Relaxed structures: RaMoF6

Biaxial strain was applied to RaMoF6 in the (11-20) plane. Positive strain is tensile. Indices refer to the conventional cell of the ordered crystal (R-3m). The atoms and the rest of the lattice relaxed, so that the only stress is the imposed one.

RaMoF6 (R-3m), spin-polarized, relaxed in r2SCAN (VASP):
{"group": "R-3m", "cell": {"a": 7.641, "c": 7.463}, "sites": [["F", "18h", 0.0963, 0.5481, 0.325], ["Mo", "3b", 0, 0, 0.5], ["Ra", "3a", 0, 0, 0]]}

RaMoF6 (R-3m), spin-polarized, relaxed in PBEsol (VASP):
{"group": "R-3m", "cell": {"a": 7.612, "c": 7.397}, "sites": [["F", "18h", 0.096, 0.548, 0.3258], ["Mo", "3b", 0, 0, 0.5], ["Ra", "3a", 0, 0, 0]]}

RaMoF6 (R-3m), -2% biaxial strain in the (11-20) plane, spin-polarized, relaxed in r2SCAN (VASP):
{"group": "C2/m", "cell": {"a": 6.514, "b": 7.748, "c": 4.965, "beta": 102.26}, "sites": [["F", "4i", 0.2206, 0, 0.5777], ["F", "8j", 0.1035, 0.3203, 0.7764], ["Mo", "2d", 0, 0.5, 0.5], ["Ra", "2a", 0, 0, 0]]}

RaMoF6 (R-3m), -2% biaxial strain in the (11-20) plane, spin-polarized, relaxed in PBEsol (VASP):
{"group": "C2/m", "cell": {"a": 6.474, "b": 7.729, "c": 4.938, "beta": 102.39}, "sites": [["F", "4i", 0.2164, 0, 0.5782], ["F", "8j", 0.1007, 0.3223, 0.7778], ["Mo", "2d", 0, 0.5, 0.5], ["Ra", "2a", 0, 0, 0]]}

RaMoF6 (R-3m), -1% biaxial strain in the (11-20) plane, spin-polarized, relaxed in r2SCAN (VASP):
{"group": "C2/m", "cell": {"a": 6.581, "b": 7.728, "c": 5.016, "beta": 102.26}, "sites": [["F", "4i", 0.2124, 0, 0.5724], ["F", "8j", 0.0996, 0.3262, 0.7772], ["Mo", "2d", 0, 0.5, 0.5], ["Ra", "2a", 0, 0, 0]]}

RaMoF6 (R-3m), -1% biaxial strain in the (11-20) plane, spin-polarized, relaxed in PBEsol (VASP):
{"group": "C2/m", "cell": {"a": 6.54, "b": 7.684, "c": 4.988, "beta": 102.39}, "sites": [["F", "4i", 0.2171, 0, 0.5782], ["F", "8j", 0.0994, 0.3238, 0.7783], ["Mo", "2d", 0, 0.5, 0.5], ["Ra", "2a", 0, 0, 0]]}

RaMoF6 (R-3m), +1% biaxial strain in the (11-20) plane, spin-polarized, relaxed in r2SCAN (VASP):
{"group": "C2/m", "cell": {"a": 6.714, "b": 7.583, "c": 5.117, "beta": 102.26}, "sites": [["F", "4i", 0.2278, 0, 0.5746], ["F", "8j", 0.1019, 0.3194, 0.7745], ["Mo", "2d", 0, 0.5, 0.5], ["Ra", "2a", 0, 0, 0]]}

RaMoF6 (R-3m), +1% biaxial strain in the (11-20) plane, spin-polarized, relaxed in PBEsol (VASP):
{"group": "C2/m", "cell": {"a": 6.672, "b": 7.532, "c": 5.089, "beta": 102.39}, "sites": [["F", "4i", 0.2265, 0, 0.5786], ["F", "8j", 0.1008, 0.3222, 0.7792], ["Mo", "2d", 0, 0.5, 0.5], ["Ra", "2a", 0, 0, 0]]}

RaMoF6 (R-3m), +2% biaxial strain in the (11-20) plane, spin-polarized, relaxed in r2SCAN (VASP):
{"group": "C2/m", "cell": {"a": 6.78, "b": 7.532, "c": 5.168, "beta": 102.26}, "sites": [["F", "4i", 0.2304, 0, 0.5734], ["F", "8j", 0.101, 0.319, 0.7738], ["Mo", "2d", 0, 0.5, 0.5], ["Ra", "2a", 0, 0, 0]]}

RaMoF6 (R-3m), +2% biaxial strain in the (11-20) plane, spin-polarized, relaxed in PBEsol (VASP):
{"group": "C2/m", "cell": {"a": 6.738, "b": 7.441, "c": 5.139, "beta": 102.39}, "sites": [["F", "4i", 0.2297, 0, 0.5773], ["F", "8j", 0.1024, 0.3234, 0.7817], ["Mo", "2d", 0, 0.5, 0.5], ["Ra", "2a", 0, 0, 0]]}

RaMoF6 (R-3m), +2% biaxial strain in the (11-20) plane, other dimensions held, spin-polarized, relaxed in r2SCAN (VASP):
{"group": "C2/m", "cell": {"a": 6.78, "b": 7.648, "c": 5.168, "beta": 102.26}, "sites": [["F", "4i", 0.2303, 0, 0.5743], ["F", "8j", 0.1009, 0.3205, 0.7724], ["Mo", "2d", 0, 0.5, 0.5], ["Ra", "2a", 0, 0, 0]]}

RaMoF6 (R-3m), +2% biaxial strain in the (11-20) plane, other dimensions held, spin-polarized, relaxed in PBEsol (VASP):
{"group": "C2/m", "cell": {"a": 6.738, "b": 7.61, "c": 5.139, "beta": 102.39}, "sites": [["F", "4i", 0.2288, 0, 0.5772], ["F", "8j", 0.0996, 0.3229, 0.7762], ["Mo", "2d", 0, 0.5, 0.5], ["Ra", "2a", 0, 0, 0]]}
